Relaxed structures: Cu2Ti3CrS8

One point defect at a time was put into Cu2Ti3CrS8: Cr-on-Ti antisite; Cu-on-Ti antisite. The perfect cell has 28 atoms. Its lattice was held, and the atoms relaxed.

Cu2Ti3CrS8 (R-3m), spin-polarized, not the ground state, relaxed in r2SCAN:
{"group": "R-3m", "cell": {"a": 7.007, "c": 17.419}, "sites": [["Cr", "3a", 0, 0, 0], ["Cu", "6c", 0, 0, 0.3743], ["S", "6c", 0, 0, 0.2455], ["S", "18h", 0.016, 0.508, 0.7509], ["Ti", "9d", 0, 0.5, 0.5]]}

A neutral Cr-on-Ti antisite in Cu2Ti3CrS8 (R-3m), 28-atom cell, spin-polarized, not the ground state, relaxed in r2SCAN:
{"group": "C2/m", "cell": {"a": 12.136, "b": 7.007, "c": 12.297, "beta": 109.21}, "sites": [["Cr", "2d", 0, 0.5, 0.5], ["Cr", "4i", 0.2488, 0, 0.2497], ["Cu", "4i", 0.0625, 0.5, 0.1906], ["Cu", "4i", 0.0645, 0, 0.6862], ["S", "4i", 0.1267, 0.5, 0.3839], ["S", "4i", 0.1272, 0, 0.8811], ["S", "4i", 0.1324, 0, 0.377], ["S", "4i", 0.134, 0.5, 0.8764], ["S", "8j", 0.1277, 0.2392, 0.1228], ["S", "8j", 0.1287, 0.2664, 0.6226], ["Ti", "2a", 0, 0, 0], ["Ti", "4e", 0.25, 0.25, 0], ["Ti", "4f", 0.25, 0.25, 0.5]]}

A neutral Cr-on-Ti antisite in Cu2Ti3CrS8 (R-3m), 28-atom cell, spin-polarized, not the ground state, relaxed in PBEsol:
{"group": "C2/m", "cell": {"a": 11.979, "b": 6.916, "c": 12.134, "beta": 109.21}, "sites": [["Cr", "2d", 0, 0.5, 0.5], ["Cr", "4i", 0.2475, 0, 0.2479], ["Cu", "4i", 0.0623, 0.5, 0.1913], ["Cu", "4i", 0.0648, 0, 0.6858], ["S", "4i", 0.1252, 0.5, 0.3837], ["S", "4i", 0.127, 0, 0.88], ["S", "4i", 0.1317, 0, 0.3753], ["S", "4i", 0.1333, 0.5, 0.8749], ["S", "8j", 0.1277, 0.2404, 0.124], ["S", "8j", 0.1282, 0.2684, 0.624], ["Ti", "2a", 0, 0, 0], ["Ti", "4e", 0.25, 0.25, 0], ["Ti", "4f", 0.25, 0.25, 0.5]]}

A neutral Cu-on-Ti antisite in Cu2Ti3CrS8 (R-3m), 28-atom cell, spin-polarized, not the ground state, relaxed in r2SCAN:
{"group": "C2/m", "cell": {"a": 12.136, "b": 7.007, "c": 12.297, "beta": 109.21}, "sites": [["Cr", "4i", 0.2485, 0, 0.2514], ["Cu", "2d", 0, 0.5, 0.5], ["Cu", "4i", 0.063, 0.5, 0.1932], ["Cu", "4i", 0.0677, 0, 0.6857], ["S", "4i", 0.1269, 0.5, 0.3858], ["S", "4i", 0.1274, 0, 0.8814], ["S", "4i", 0.1309, 0, 0.3769], ["S", "4i", 0.1342, 0.5, 0.8763], ["S", "8j", 0.1272, 0.2396, 0.1222], ["S", "8j", 0.1328, 0.2649, 0.625], ["Ti", "2a", 0, 0, 0], ["Ti", "4e", 0.25, 0.25, 0], ["Ti", "4f", 0.25, 0.25, 0.5]]}

A neutral Cu-on-Ti antisite in Cu2Ti3CrS8 (R-3m), 28-atom cell, spin-polarized, not the ground state, relaxed in PBEsol:
{"group": "C2/m", "cell": {"a": 11.979, "b": 6.916, "c": 12.134, "beta": 109.21}, "sites": [["Cr", "4i", 0.2461, 0, 0.2488], ["Cu", "2d", 0, 0.5, 0.5], ["Cu", "4i", 0.0622, 0.5, 0.1942], ["Cu", "4i", 0.0679, 0, 0.6856], ["S", "4i", 0.1254, 0.5, 0.3863], ["S", "4i", 0.1271, 0, 0.8803], ["S", "4i", 0.1294, 0, 0.3753], ["S", "4i", 0.1339, 0.5, 0.8744], ["S", "8j", 0.1269, 0.2414, 0.1236], ["S", "8j", 0.1342, 0.2667, 0.6276], ["Ti", "2a", 0, 0, 0], ["Ti", "4e", 0.25, 0.25, 0], ["Ti", "4f", 0.25, 0.25, 0.5]]}
